Relaxed point defects in Ho2TeS2 (P-3m1)

Each is one defect in a periodic cell, named by the atoms that it adds and removes. Nearby atoms may have rearranged, and its site needn't be the most stable one. Unless it was free, the lattice is the bulk crystal's, which may come from another functional.

One S vacancy (Ho24S23Te12), relaxed in r2SCAN:
59
Lattice="8.8918 0 -7.6211 -4.4459 7.7005 -7.6211 8.8918 15.401 -7.6211" pbc="T T T"
Ho 11.11 21.889 -20.758
S 13.311 20.538 -20.076
S 8.892 17.968 -17.998
S 13.337 17.973 -18.019
Ho 11.121 16.678 -17.268
Ho 8.894 20.543 -17.268
Te 6.704 11.564 -15.264
Te 4.44 15.361 -15.193
Te 8.899 15.387 -15.222
Te 13.375 15.416 -15.193
Te 6.653 19.252 -15.222
Ho 4.446 10.267 -13.414
Ho 13.338 10.267 -13.162
Ho 11.134 14.123 -13.177
Ho 4.441 17.949 -13.177
Ho 8.892 17.968 -13.172
Ho 6.645 6.467 -13.145
Ho 8.833 10.228 -13.137
Ho 2.286 14.086 -13.137
Ho 6.638 14.072 -13.145
S 8.902 12.81 -12.455
S 11.1 9 -12.428
S 2.364 9.077 -12.366
S 6.518 9.06 -12.366
S 4.456 12.666 -12.366
S 13.359 12.838 -12.428
S 2.216 16.664 -12.428
S 6.672 16.658 -12.444
S 11.136 16.701 -12.444
S 11.119 6.415 -10.398
S 2.205 6.484 -10.37
S 6.651 6.46 -10.386
S 8.843 10.219 -10.37
S 0.046 10.261 -10.386
S 2.29 14.1 -10.37
S 6.64 14.081 -10.386
S 11.111 14.115 -10.398
Ho 4.424 5.156 -9.687
Ho 8.877 5.15 -9.677
Ho 2.354 9.075 -9.651
Ho 6.524 9.052 -9.651
Ho 4.459 12.675 -9.651
Ho 0.03 12.843 -9.687
Ho 8.884 12.804 -9.687
Ho 6.662 16.663 -9.677
Ho 11.106 8.982 -9.647
Te 2.231 3.864 -7.601
Te 6.64 3.874 -7.643
Te -0.032 7.725 -7.571
Te 4.44 7.739 -7.619
Te 2.259 11.536 -7.619
Te 6.638 11.527 -7.619
Te 8.885 15.364 -7.643
Ho 2.209 6.431 -5.556
Ho 4.501 2.563 -5.524
S -0.025 5.144 -4.823
S 4.462 5.155 -4.834
S 0 2.567 -2.772
Ho 2.245 1.288 -2.056
